Relaxed structures from a DFT study of O2 adsorbed on Ge(100)-(2×1), with one OH and one H on each dimer, and every OH on the same side of the row

They can include metastable forms and reference structures, such as a clean host or a free molecule. Learned potentials proposed many of the starting structures, and made any amorphous part.

A slab (Ge56H24O6), relaxed in r2SCAN+rVV10 with the first 32 atoms held:
86
Lattice="11.3135 0 0 0 11.3135 0 0 0 28" pbc="T T F"
H 3.679 0.85 5.012
H 9.329 0.845 5
H 4.81 1.982 5.005
H 10.466 1.981 5.005
H 0.845 3.673 5
H 6.507 3.678 5.011
H 1.98 4.81 5.005
H 7.639 4.811 5.005
H 3.673 6.502 5
H 9.335 6.507 5.012
H 4.809 7.638 5.005
H 10.467 7.639 5.005
H 0.85 9.335 5.012
H 6.502 9.33 5
H 1.982 10.467 5.005
H 7.637 10.466 5.005
Ge 2.828 0 5.94
Ge 8.485 0 5.94
Ge 0 2.828 5.94
Ge 5.657 2.828 5.94
Ge 2.828 5.657 5.94
Ge 8.485 5.657 5.94
Ge 0 8.485 5.94
Ge 5.657 8.485 5.94
Ge 1.414 1.414 7.354
Ge 7.071 1.414 7.354
Ge 4.243 4.243 7.354
Ge 9.899 4.243 7.354
Ge 1.414 7.071 7.354
Ge 7.071 7.071 7.354
Ge 4.243 9.899 7.354
Ge 9.899 9.899 7.354
Ge 11.305 5.678 8.738
Ge 5.725 11.254 8.731
Ge 11.296 0.021 8.754
Ge 8.447 2.838 8.785
Ge 2.817 2.854 8.751
Ge 5.633 5.676 8.78
Ge 2.865 8.43 8.782
Ge 8.471 8.503 8.766
Ge 4.311 1.393 10.003
Ge 9.892 7.091 10.128
Ge 1.431 9.89 10.074
Ge 9.866 1.421 10.2
Ge 6.991 4.248 10.197
Ge 1.385 4.291 10.172
Ge 4.245 7.011 10.327
Ge 7.09 9.875 10.274
Ge 2.911 0 11.356
Ge 8.487 5.662 11.507
Ge 0.018 8.532 11.484
Ge 5.534 2.777 11.567
Ge 11.295 2.861 11.568
Ge 8.507 0.024 11.7
Ge 2.751 5.587 11.779
Ge 5.661 8.482 11.758
Ge 1.746 1.637 12.713
Ge 7.039 1.502 13.026
Ge 3.567 3.492 12.954
Ge 9.93 4.345 12.986
Ge 1.37 7.214 13.043
Ge 10.117 10.014 13.041
Ge 4.228 10.068 13.014
Ge 7.25 7.092 13.07
Ge 0.811 11.097 14.138
Ge 8.195 3.249 14.294
Ge 10.849 6.227 14.292
Ge 9.168 8.101 14.281
Ge 2.37 9.115 14.25
Ge 5.386 0.41 14.438
Ge 6.862 5.29 14.732
Ge 4.131 2.499 15.103
O 5.14 4.916 15.176
H 8.69 2.752 15.661
H 11.204 5.83 15.731
H 2.693 8.811 15.722
H 5.989 11.047 15.679
O 0.584 0.484 15.792
O 8.728 8.587 15.939
O 5.256 3.668 15.96
H 2.171 1.654 16.121
O 7.56 6.006 16.241
O 2.858 2.317 16.311
H 8.291 7.822 16.354
H 0.226 11.174 16.434
H 7.393 5.436 17

A slab (Ge56H24O6, net moment 2 μB), relaxed in r2SCAN+rVV10 with the first 32 atoms held:
86
Lattice="11.3135 0 0 0 11.3135 0 0 0 28" pbc="T T F"
H 3.679 0.85 5.012
H 9.329 0.845 5
H 4.81 1.982 5.005
H 10.466 1.981 5.005
H 0.845 3.673 5
H 6.507 3.678 5.011
H 1.98 4.81 5.005
H 7.639 4.811 5.005
H 3.673 6.502 5
H 9.335 6.507 5.012
H 4.809 7.638 5.005
H 10.467 7.639 5.005
H 0.85 9.335 5.012
H 6.502 9.33 5
H 1.982 10.467 5.005
H 7.637 10.466 5.005
Ge 2.828 0 5.94
Ge 8.485 0 5.94
Ge 0 2.828 5.94
Ge 5.657 2.828 5.94
Ge 2.828 5.657 5.94
Ge 8.485 5.657 5.94
Ge 0 8.485 5.94
Ge 5.657 8.485 5.94
Ge 1.414 1.414 7.354
Ge 7.071 1.414 7.354
Ge 4.243 4.243 7.354
Ge 9.899 4.243 7.354
Ge 1.414 7.071 7.354
Ge 7.071 7.071 7.354
Ge 4.243 9.899 7.354
Ge 9.899 9.899 7.354
Ge 11.293 0.022 8.76
Ge 2.807 2.849 8.76
Ge 8.509 2.814 8.76
Ge 0.014 5.633 8.76
Ge 5.637 5.68 8.761
Ge 2.854 8.47 8.76
Ge 8.463 8.505 8.761
Ge 5.673 11.287 8.76
Ge 4.237 1.408 10.09
Ge 7.082 4.255 10.093
Ge 9.891 7.065 10.095
Ge 1.425 9.91 10.09
Ge 9.901 1.417 10.248
Ge 1.408 4.238 10.248
Ge 4.249 7.078 10.251
Ge 7.061 9.89 10.251
Ge 5.684 2.807 11.43
Ge 0.027 8.465 11.432
Ge 2.822 0.012 11.483
Ge 8.477 5.67 11.492
Ge 11.31 2.828 11.717
Ge 2.827 5.658 11.685
Ge 5.656 8.483 11.733
Ge 8.48 11.311 11.686
Ge 4.332 4.164 12.935
Ge 9.986 9.819 12.939
Ge 7.007 1.479 13.006
Ge 9.823 4.312 13.019
Ge 1.355 7.139 13.006
Ge 4.162 9.976 13.024
Ge 1.473 1.352 13.053
Ge 7.133 7.005 13.078
Ge 3.404 2.324 14.229
Ge 9.08 7.974 14.243
Ge 0.511 10.755 14.249
Ge 5.148 0.518 14.272
Ge 7.973 3.329 14.277
Ge 6.17 5.08 14.26
Ge 10.818 6.161 14.269
Ge 2.306 8.997 14.279
O 5.667 8.502 15.597
H 5.51 0.184 15.728
H 8.334 2.954 15.722
H 11.184 5.814 15.721
H 2.656 8.627 15.728
O 3.147 3.035 15.87
O 5.649 5.482 15.931
O 8.873 8.693 15.888
O 0.009 11.218 15.91
H 4.951 4.874 16.21
H 10.639 10.611 16.226
H 2.676 2.438 16.46
H 8.478 8.079 16.517
O 5.83 8.508 16.793

A slab (Ge56H24O6), relaxed in r2SCAN+rVV10 with the first 32 atoms held:
86
Lattice="11.3135 0 0 0 11.3135 0 0 0 28" pbc="T T F"
H 3.679 0.85 5.012
H 9.329 0.845 5
H 4.81 1.982 5.005
H 10.466 1.981 5.005
H 0.845 3.673 5
H 6.507 3.678 5.011
H 1.98 4.81 5.005
H 7.639 4.811 5.005
H 3.673 6.502 5
H 9.335 6.507 5.012
H 4.809 7.638 5.005
H 10.467 7.639 5.005
H 0.85 9.335 5.012
H 6.502 9.33 5
H 1.982 10.467 5.005
H 7.637 10.466 5.005
Ge 2.828 0 5.94
Ge 8.485 0 5.94
Ge 0 2.828 5.94
Ge 5.657 2.828 5.94
Ge 2.828 5.657 5.94
Ge 8.485 5.657 5.94
Ge 0 8.485 5.94
Ge 5.657 8.485 5.94
Ge 1.414 1.414 7.354
Ge 7.071 1.414 7.354
Ge 4.243 4.243 7.354
Ge 9.899 4.243 7.354
Ge 1.414 7.071 7.354
Ge 7.071 7.071 7.354
Ge 4.243 9.899 7.354
Ge 9.899 9.899 7.354
Ge 11.311 5.647 8.749
Ge 11.291 0.02 8.76
Ge 2.836 2.836 8.758
Ge 8.505 2.805 8.762
Ge 5.632 5.683 8.763
Ge 2.85 8.466 8.757
Ge 8.467 8.496 8.766
Ge 5.676 11.302 8.766
Ge 4.283 1.437 10.138
Ge 7.066 4.244 10.092
Ge 9.883 7.059 10.126
Ge 1.421 9.903 10.087
Ge 1.406 4.239 10.175
Ge 7.067 9.893 10.237
Ge 9.89 1.404 10.25
Ge 4.24 7.078 10.254
Ge 5.691 2.879 11.538
Ge 8.474 5.609 11.502
Ge 0 8.495 11.458
Ge 2.858 11.299 11.456
Ge 0.04 2.826 11.642
Ge 2.755 5.668 11.637
Ge 5.663 8.493 11.714
Ge 8.453 11.31 11.705
Ge 1.487 1.327 12.965
Ge 4.175 4.193 12.958
Ge 9.913 4.294 12.977
Ge 7.162 7.01 13.022
Ge 1.339 7.158 13.001
Ge 9.96 9.832 13.001
Ge 4.191 9.986 13.036
Ge 7.019 1.488 13.072
Ge 3.324 2.301 14.249
Ge 0.551 10.775 14.226
Ge 5.129 0.545 14.313
Ge 5.71 5.515 14.292
Ge 10.826 6.159 14.272
Ge 9.058 7.947 14.267
Ge 2.329 8.996 14.271
Ge 8.586 2.832 14.394
O 6.321 3.947 14.995
H 9.495 1.999 15.316
O 7.687 3.939 15.541
O 5.1 6.522 15.634
H 11.2 5.784 15.713
H 2.657 8.637 15.726
H 5.463 0.181 15.766
O 0.215 0.081 15.885
O 2.833 2.874 15.876
O 8.701 8.557 15.919
H 4.559 5.998 16.238
H 2.203 2.263 16.277
H 8.114 7.964 16.402
H 10.952 10.8 16.378

A slab (Ge56H24O4), relaxed in r2SCAN+rVV10 with the first 32 atoms held:
84
Lattice="11.3135 0 0 0 11.3135 0 0 0 28" pbc="T T F"
H 3.679 0.85 5.012
H 9.329 0.845 5
H 4.81 1.982 5.005
H 10.466 1.981 5.005
H 0.845 3.673 5
H 6.507 3.678 5.011
H 1.98 4.81 5.005
H 7.639 4.811 5.005
H 3.673 6.502 5
H 9.335 6.507 5.012
H 4.809 7.638 5.005
H 10.467 7.639 5.005
H 0.85 9.335 5.012
H 6.502 9.33 5
H 1.982 10.467 5.005
H 7.637 10.466 5.005
Ge 2.828 0 5.94
Ge 8.485 0 5.94
Ge 0 2.828 5.94
Ge 5.657 2.828 5.94
Ge 2.828 5.657 5.94
Ge 8.485 5.657 5.94
Ge 0 8.485 5.94
Ge 5.657 8.485 5.94
Ge 1.414 1.414 7.354
Ge 7.071 1.414 7.354
Ge 4.243 4.243 7.354
Ge 9.899 4.243 7.354
Ge 1.414 7.071 7.354
Ge 7.071 7.071 7.354
Ge 4.243 9.899 7.354
Ge 9.899 9.899 7.354
Ge 2.83 2.848 8.744
Ge 11.296 5.678 8.733
Ge 5.721 11.246 8.743
Ge 11.307 0.016 8.752
Ge 8.453 2.828 8.778
Ge 5.627 5.695 8.782
Ge 2.856 8.447 8.79
Ge 8.468 8.498 8.767
Ge 4.308 1.387 10.022
Ge 1.399 4.295 10.137
Ge 9.881 7.084 10.136
Ge 1.428 9.903 10.11
Ge 9.881 1.407 10.189
Ge 6.99 4.242 10.163
Ge 4.246 7.057 10.337
Ge 7.079 9.845 10.287
Ge 2.907 0.022 11.413
Ge 0.022 2.85 11.529
Ge 8.472 5.631 11.497
Ge 0.005 8.521 11.496
Ge 5.551 2.792 11.553
Ge 2.752 5.612 11.732
Ge 8.521 11.3 11.666
Ge 5.659 8.487 11.847
Ge 1.708 1.63 12.786
Ge 3.506 3.52 12.9
Ge 10.013 4.361 12.912
Ge 7.144 1.531 12.971
Ge 1.408 7.247 13.041
Ge 7.125 6.865 13.132
Ge 10.034 9.922 13.058
Ge 4.259 10.191 13.12
Ge 0.696 11.062 14.195
Ge 8.394 3.21 14.251
Ge 10.888 6.215 14.26
Ge 9.062 7.946 14.296
Ge 2.372 9.168 14.284
Ge 5.441 0.707 14.474
Ge 6.645 4.881 14.729
Ge 4.746 3.201 14.932
H 8.906 2.606 15.568
H 11.218 5.77 15.695
H 5.992 0.086 15.773
O 0.292 0.345 15.84
H 2.643 8.812 15.756
O 8.657 8.377 15.987
O 6.933 5.717 16.314
H 11.02 11.052 16.309
H 8.121 7.664 16.369
O 4.051 3.549 16.549
H 3.292 2.994 16.758
H 6.371 5.357 17.01
